Ca2Mn3FeC4 (C2)

Ca2Mn3FeC4 was built from CaFe2C2 (Fddd; itself a constructed crystal) by replacing 75% of the Fe by Mn in an ordered pattern.

Method
PBEsol: plane-wave DFT (VASP), gave the structure
PET-OMat-S: machine-learned potential, relaxed for itself

Computing times, on virtual CPUs of a shared Intel Xeon server
Method | k-points | One run
PBEsol (VASP) | 7×7×7 | 3.3 min on 12 CPUs
r2SCAN (VASP) | 7×7×7 | 14 min on 12 CPUs
PET-OMat-S | n/a | under 1 s on 1 CPU
One run is the wall time to compute the 10-atom cell from scratch, at fixed geometry with those k-points, plus any analysis of its bands, orbitals and charges, which differs between methods.

The formation energy's elemental references include diamond-cubic C and antiferromagnetic fcc Mn. The density of states is a broadened average over interpolated bands, and can be 20% or more from the value at the Fermi level itself. Bulk Ca2Mn3FeC4 was computed with parallel spins. At its relaxed geometry under PBEsol, one antiparallel start ends about 25 meV per magnetic atom higher, and no other order was tried.

Structure
The crystal is monoclinic (C2). Its primitive cell in extended XYZ format, in Å:
10
Lattice="0.0003 4.1508 4.5177 2.9785 0.0005 4.5177 2.9788 4.1513 0" pbc="T T T"
C 1.484 0.524 2.258
C 2.966 1.529 4.533
C 1.495 3.627 2.258
C 2.992 6.774 4.533
Ca 4.468 6.227 6.776
Ca 2.979 4.151 4.488
Mn 1.489 2.076 1.056
Mn 2.979 4.151 1.209
Mn 2.979 4.151 7.825
Fe 1.489 2.076 3.465

Properties
Property | PBEsol | PET-OMat-S
Formation energy (eV/atom) | −0.208 | −0.173
Spin moment per atom (μB) | 0.18 | n/a
Volume per atom (Å³) | 11.17 | 11.54
Bulk modulus (GPa) | n/a | 178
Density of states within 0.4 eV of E_F (states/eV per atom) | 0.73 | n/a

It has no band gap in PBEsol, and the states at the Fermi level are mainly Mn d and Fe d.

Stability
At 0 K, PET-OMat-S finds no imaginary vibration in a supercell of 80 atoms. Its PBEsol energy of mixing from CaFe2C2 and CaMn2C2 in the Fddd structure is +4 meV/atom.